Relaxed structures from a DFT study of S at the Σ5 (001) twist grain boundary in bcc Mo

They can include metastable forms and reference structures, such as a clean host or a free molecule. Learned potentials proposed many of the starting structures, and made any amorphous part.

A bicrystal and its third vector (Mo164S), relaxed in r2SCAN:
165
Lattice="9.9636 0 0.0005 0 9.9636 -0.0006 -1.983 1.9827 26.3153" pbc="T T T"
Mo 8.529 0.088 0.008
Mo 5.407 1.902 0.01
Mo 3.557 5.065 0.002
Mo 0.418 6.888 0
Mo 2.547 2.243 0.389
Mo 6.416 4.723 0.39
Mo 7.531 7.228 0.389
Mo 1.428 9.707 0.39
Mo 3.635 0.344 1.722
Mo 0.348 1.647 1.729
Mo 8.613 5.328 1.73
Mo 5.334 6.622 1.729
Mo 7.368 2.422 1.923
Mo 4.481 3.485 1.941
Mo 1.599 4.55 1.919
Mo 2.383 7.402 1.918
Mo 9.462 8.468 1.943
Mo 6.581 9.53 1.92
Mo 8.489 0.492 3.421
Mo 5.459 1.497 3.412
Mo 2.486 2.453 3.399
Mo 9.465 3.484 3.411
Mo 6.481 4.515 3.402
Mo 3.508 5.473 3.416
Mo 0.475 6.475 3.413
Mo 7.469 7.433 3.404
Mo 4.486 8.466 3.404
Mo 1.497 9.497 3.396
Mo 3.489 0.488 4.937
Mo 0.493 1.504 4.943
Mo 5.478 6.482 4.942
Mo 7.47 2.488 4.991
Mo 4.486 3.483 4.997
Mo 1.498 4.481 4.99
Mo 8.47 5.47 4.951
Mo 2.486 7.469 4.977
Mo 9.464 8.467 5
Mo 6.482 9.462 4.993
Mo 6.478 4.482 6.546
Mo 4.49 8.466 6.538
Mo 1.488 9.467 6.532
Mo 5.477 1.495 6.552
Mo 2.488 2.491 6.55
Mo 9.464 3.486 6.552
Mo 3.494 5.47 6.559
Mo 0.498 6.471 6.552
Mo 7.477 7.47 6.559
Mo 8.467 10.456 6.566
Mo 0.494 1.498 8.099
Mo 7.483 2.49 8.125
Mo 8.461 5.479 8.117
Mo 5.482 6.47 8.1
Mo 2.494 7.469 8.085
Mo 6.483 9.47 8.15
Mo 3.483 10.463 8.078
Mo 4.492 3.468 8.157
Mo 1.49 4.496 8.155
Mo -0.501 8.458 8.151
Mo 4.526 8.466 9.644
Mo 1.457 9.465 9.637
Mo 5.479 1.496 9.682
Mo 2.483 2.539 9.705
Mo -0.487 3.484 9.696
Mo 6.468 4.485 9.691
Mo 3.498 5.429 9.707
Mo 0.501 6.474 9.683
Mo 7.498 7.51 9.735
Mo 8.448 10.422 9.738
Mo 2.603 7.45 11.075
Mo 3.379 10.481 11.074
Mo 0.486 1.516 11.175
Mo 7.559 2.566 11.208
Mo 8.388 5.401 11.208
Mo 5.499 6.453 11.175
Mo 4.649 3.328 11.416
Mo 1.33 4.64 11.422
Mo -0.31 8.341 11.386
Mo 6.288 9.592 11.395
Mo 7.499 7.7 12.723
Mo 8.445 10.231 12.725
Mo 2.431 2.758 12.758
Mo 3.55 5.206 12.756
S 2.993 8.965 12.806
Mo -0.468 3.063 13.125
Mo 6.449 4.902 13.128
Mo 4.928 7.775 13.437
Mo 1.054 10.151 13.438
Mo 6.696 2.067 13.571
Mo -0.711 5.895 13.571
Mo 1.738 7.021 13.569
Mo 4.253 10.898 13.563
Mo 4.823 3.151 14.907
Mo 1.164 4.805 14.896
Mo -0.159 8.121 14.939
Mo 6.146 9.803 14.933
Mo 7.975 3.982 15.133
Mo 6.97 6.862 15.134
Mo -0.983 11.063 15.134
Mo 1.946 1.93 15.153
Mo 4.044 6.027 15.153
Mo 2.994 8.962 15.213
Mo 6.941 1.982 16.6
Mo -0.011 3 16.624
Mo 2.994 3.979 16.64
Mo 5.999 4.96 16.629
Mo -0.952 5.977 16.6
Mo 1.954 6.963 16.599
Mo 7.977 8.962 16.643
Mo 4.035 10.957 16.6
Mo 4.995 7.967 16.651
Mo 0.993 9.956 16.655
Mo 2 1.981 18.215
Mo 4.977 2.983 18.155
Mo 7.975 3.977 18.211
Mo 1.007 4.976 18.156
Mo 3.991 5.975 18.207
Mo 6.984 6.957 18.213
Mo -0.008 7.971 18.163
Mo 2.994 8.958 18.221
Mo 5.993 9.952 18.165
Mo -0.993 10.965 18.205
Mo 6.976 1.987 19.757
Mo 0.003 2.987 19.763
Mo 2.993 3.976 19.769
Mo 5.986 4.969 19.77
Mo -0.992 5.972 19.764
Mo 1.993 6.971 19.751
Mo 4.986 7.964 19.775
Mo 7.975 8.957 19.769
Mo 1.004 9.955 19.782
Mo 3.991 10.952 19.76
Mo 4.986 2.983 21.314
Mo 1 4.978 21.322
Mo 3.988 5.967 21.329
Mo 0.004 7.964 21.317
Mo 5.982 9.96 21.324
Mo -0.992 10.949 21.329
Mo 1.99 1.987 21.37
Mo 7.985 3.974 21.37
Mo 6.971 6.967 21.371
Mo 3.004 8.956 21.375
Mo 6.977 2.004 22.899
Mo 0.004 2.982 22.902
Mo 2.996 3.955 22.907
Mo 6.018 4.977 22.915
Mo -1.029 5.965 22.917
Mo 1.995 6.985 22.897
Mo 4.986 7.964 22.909
Mo 7.978 8.937 22.906
Mo 1.037 9.959 22.919
Mo 3.952 10.947 22.915
Mo 4.988 2.978 24.365
Mo 1.071 5.077 24.393
Mo 3.925 5.864 24.392
Mo 0.006 7.96 24.369
Mo 6.05 10.061 24.393
Mo -1.058 10.847 24.392
Mo 1.843 2.139 24.589
Mo -1.833 3.822 24.585
Mo 6.828 7.118 24.591
Mo 3.147 8.805 24.586
Mo 6.232 4.91 25.922
Mo -1.237 6.024 25.924
Mo 1.247 9.895 25.924
Mo 3.741 11.009 25.923

A bicrystal and its third vector (Mo82S), relaxed in r2SCAN:
83
Lattice="4.9818 -4.9818 0.0006 4.9818 4.9818 -0.0006 -1.9842 1.981 26.4149" pbc="T T T"
Mo 8.537 0.088 0.006
Mo 5.4 1.909 0
Mo 1.43 -0.256 0.388
Mo 2.55 2.244 0.389
Mo 5.33 -3.336 1.726
Mo 3.635 0.347 1.724
Mo 6.581 -0.433 1.918
Mo 7.365 2.423 1.92
Mo 4.48 3.488 1.943
Mo 4.485 -1.497 3.406
Mo 1.499 -0.466 3.397
Mo 8.49 0.493 3.42
Mo 5.457 1.495 3.411
Mo 2.486 2.453 3.401
Mo 5.476 -3.478 4.94
Mo 3.488 0.487 4.941
Mo 6.481 -0.501 4.988
Mo 7.467 2.488 4.98
Mo 4.482 3.485 4.997
Mo 4.487 -1.497 6.543
Mo 1.491 -0.498 6.536
Mo 5.477 1.492 6.549
Mo 8.471 0.489 6.567
Mo 2.493 2.49 6.557
Mo 2.502 -2.494 8.094
Mo 3.478 0.499 8.086
Mo 0.497 1.493 8.099
Mo 6.482 -0.488 8.15
Mo 4.482 3.469 8.154
Mo 1.467 -0.503 9.645
Mo 4.515 -1.492 9.653
Mo 8.466 0.447 9.743
Mo 5.482 1.493 9.671
Mo 2.498 2.537 9.738
Mo 2.592 -2.503 11.104
Mo 3.39 0.506 11.102
Mo 0.502 1.492 11.195
Mo 6.275 -0.355 11.447
Mo 4.686 3.338 11.439
S 2.996 -1 12.839
Mo 2.498 2.745 12.754
Mo 3.485 5.218 12.758
Mo 4.907 -2.139 13.506
Mo 1.078 0.135 13.506
Mo 4.275 0.932 13.625
Mo 6.697 2.044 13.628
Mo 6.142 -0.158 15.017
Mo 4.829 3.136 15.023
Mo -0.982 1.063 15.245
Mo 1.991 1.913 15.245
Mo 2.994 -1.002 15.28
Mo 4.986 -1.999 16.741
Mo 1.004 -0.006 16.747
Mo 4.033 0.99 16.694
Mo 6.938 1.986 16.692
Mo 2.995 3.979 16.749
Mo 2.994 -1.006 18.313
Mo 5.991 -0.01 18.266
Mo -0.992 0.998 18.309
Mo 2.001 1.976 18.316
Mo 4.976 2.985 18.264
Mo 1.004 -0.012 19.877
Mo 3.991 0.988 19.862
Mo 6.976 1.987 19.853
Mo 0.004 2.984 19.87
Mo 2.993 3.974 19.873
Mo 5.982 -0.004 21.426
Mo 4.986 2.98 21.417
Mo 3.989 5.964 21.43
Mo 3.004 -1.008 21.472
Mo 1.989 1.985 21.47
Mo 1.036 -0.005 23.018
Mo 3.954 0.981 23.016
Mo 6.977 2.004 22.998
Mo 0.005 2.981 23.005
Mo 2.995 3.953 23.009
Mo 6.05 0.098 24.495
Mo 4.987 2.977 24.468
Mo 3.925 5.863 24.492
Mo 3.147 -1.16 24.685
Mo 1.845 2.133 24.688
Mo 1.248 -0.073 26.025
Mo 3.744 1.043 26.022
